Relaxed structures: Cmcm ZrGe2(021) on Fm-3m Pt(111)

2 cells of ZrGe2(021) on 9 of Pt(111), with [100] along [2-31]; the film is strained by −1.6% and −4.7% in the plane and +2.6% along its normal. The learned potential PET-MAD placed the film on the substrate, for up to three pairs of terminations. DFT then relaxed up to 6 Å on each side of the interface, with the rest of the substrate held and the rest of the film rigid, and the same atoms of each slab alone.

The interface (32 Ge, 54 Pt and 16 Zr atoms), relaxed in r2SCAN+rVV10:
102
Lattice="-1.3914 7.2298 0 -8.3482 0 0 0 0 40.32" pbc="T T F"
Pt -6.955 0.808 7.248
Pt -4.172 0.808 7.248
Pt -1.389 0.808 7.248
Pt -8.346 3.218 7.248
Pt -5.564 3.218 7.248
Pt -2.781 3.218 7.248
Pt -6.955 5.628 7.248
Pt -4.172 5.628 7.248
Pt -1.39 5.628 7.248
Pt -8.347 1.607 9.54
Pt -5.565 1.607 9.54
Pt -2.782 1.607 9.54
Pt -6.956 4.017 9.54
Pt -4.173 4.017 9.54
Pt -1.391 4.017 9.54
Pt -8.347 6.427 9.54
Pt -5.565 6.427 9.54
Pt -2.782 6.427 9.54
Pt -5.566 0 11.791
Pt -2.783 0 11.791
Pt 0 0 11.791
Pt -6.957 2.41 11.791
Pt -4.174 2.41 11.791
Pt -1.391 2.41 11.791
Pt -8.348 4.82 11.791
Pt -5.566 4.82 11.791
Pt -2.783 4.82 11.791
Pt -6.929 0.835 14.024
Pt -4.119 0.841 14.029
Pt -1.366 0.835 14.041
Pt -8.334 3.257 14.042
Pt -5.538 3.258 14.019
Pt -6.93 5.669 14.038
Pt -2.744 3.252 14.074
Pt -4.143 5.651 14.056
Pt -1.367 5.654 14.059
Pt -5.479 1.643 16.218
Pt -8.336 1.647 16.255
Pt -6.922 4.093 16.279
Pt -4.14 4.069 16.339
Pt -2.774 6.443 16.324
Pt -8.302 6.457 16.318
Pt -5.521 6.485 16.325
Pt -2.708 1.681 16.377
Pt -1.35 4.07 16.412
Pt -6.85 2.401 18.381
Pt -0.079 0.097 18.513
Pt -4.166 2.444 18.634
Pt -2.727 0.04 18.692
Pt -5.525 0.075 18.656
Pt -5.566 4.896 18.677
Pt -8.356 4.825 18.792
Pt -2.809 4.868 18.807
Pt -1.46 2.448 18.864
Ge -7.937 2.949 20.391
Ge -8.561 6.65 20.391
Ge -4.61 3.737 20.642
Ge -3.99 0.057 20.709
Zr -1.23 0.704 21.208
Zr -1.909 4.301 21.287
Zr -6.087 1.507 21.777
Zr -6.782 5.08 21.775
Ge -3.423 2.09 22.32
Ge -4.112 5.704 22.363
Ge -8.588 2.772 22.825
Ge -9.289 6.414 22.792
Ge -6.247 3.348 23.744
Ge -6.944 6.954 23.732
Ge -2.272 0.449 24.073
Ge -2.96 4.062 24.096
Zr -7.967 1.034 24.838
Zr -8.664 4.657 24.845
Zr -4.465 1.841 25.089
Zr -5.159 5.461 25.103
Ge -1.825 2.439 25.842
Ge -2.521 6.054 25.842
Ge -6.91 3.148 26.236
Ge -7.606 6.763 26.236
Ge -3.939 0.093 27.149
Ge -4.634 3.708 27.149
Ge -0.672 0.803 27.544
Ge -1.368 4.418 27.544
Zr -6.365 1.399 28.252
Zr -7.061 5.014 28.252
Zr -2.881 2.201 28.508
Zr -3.577 5.816 28.508
Ge -8.575 2.794 29.277
Ge -9.271 6.409 29.277
Ge -5.405 3.497 29.738
Ge -6.1 7.112 29.738
Ge -2.395 0.432 30.564
Ge -3.091 4.047 30.564
Ge -7.341 1.16 31.104
Ge -8.037 4.775 31.104
Zr -4.674 1.797 31.738
Zr -5.37 5.412 31.738
Zr -1.257 2.561 31.925
Zr -1.953 6.176 31.925
Ge -7.011 3.098 32.781
Ge -7.707 6.713 32.781
Ge -2.635 0.382 33.074
Ge -3.33 3.997 33.074

The strained slab of Cmcm ZrGe2(021) alone (32 Ge and 16 Zr atoms), relaxed in r2SCAN+rVV10:
48
Lattice="-1.3914 7.2298 0 -8.3482 0 0 0 0 25.92" pbc="T T F"
Ge -8.176 2.873 6.624
Ge -8.872 6.487 6.624
Ge -3.801 0.116 6.869
Ge -4.497 3.731 6.869
Zr -1.205 0.703 7.725
Zr -1.901 4.317 7.725
Zr -6.153 1.46 7.941
Zr -6.849 5.075 7.94
Ge -3.471 2.087 8.542
Ge -4.167 5.702 8.542
Ge -8.42 2.829 9.091
Ge -9.116 6.444 9.091
Ge -6.127 3.363 9.923
Ge -6.822 6.978 9.923
Ge -2.255 0.443 10.383
Ge -2.951 4.058 10.383
Zr -7.939 1.048 11.126
Zr -8.635 4.663 11.126
Zr -4.455 1.846 11.398
Zr -5.15 5.461 11.398
Ge -1.806 2.445 12.112
Ge -2.501 6.06 12.112
Ge -6.89 3.154 12.506
Ge -7.586 6.769 12.506
Ge -3.919 0.099 13.42
Ge -4.615 3.713 13.42
Ge -0.653 0.808 13.814
Ge -1.349 4.423 13.814
Zr -6.346 1.405 14.522
Zr -7.042 5.02 14.522
Zr -2.862 2.207 14.778
Zr -3.558 5.822 14.778
Ge -8.556 2.799 15.547
Ge -9.252 6.414 15.547
Ge -5.385 3.503 16.009
Ge -6.081 7.118 16.009
Ge -2.375 0.438 16.834
Ge -3.071 4.053 16.834
Ge -7.321 1.165 17.374
Ge -8.017 4.78 17.374
Zr -4.654 1.802 18.008
Zr -5.35 5.417 18.008
Zr -1.238 2.567 18.195
Zr -1.933 6.182 18.195
Ge -6.991 3.104 19.051
Ge -7.687 6.719 19.051
Ge -2.615 0.388 19.345
Ge -3.311 4.003 19.345
